Relaxed crystal structures

BaFe2O4 (Ama2), relaxed in PBE+U:
{"group": "Ama2", "cell": {"a": 8.967, "b": 9.459, "c": 5.494}, "sites": [["Ba", "4b", 0.25, -0.0016, 0], ["Fe", "8c", 0.0507, 0.3261, 0.0327], ["O", "4a", 0, 0, 0.6764], ["O", "4b", 0.25, 0.2988, 0.1247], ["O", "8c", 0.0434, 0.3264, 0.6906]]}
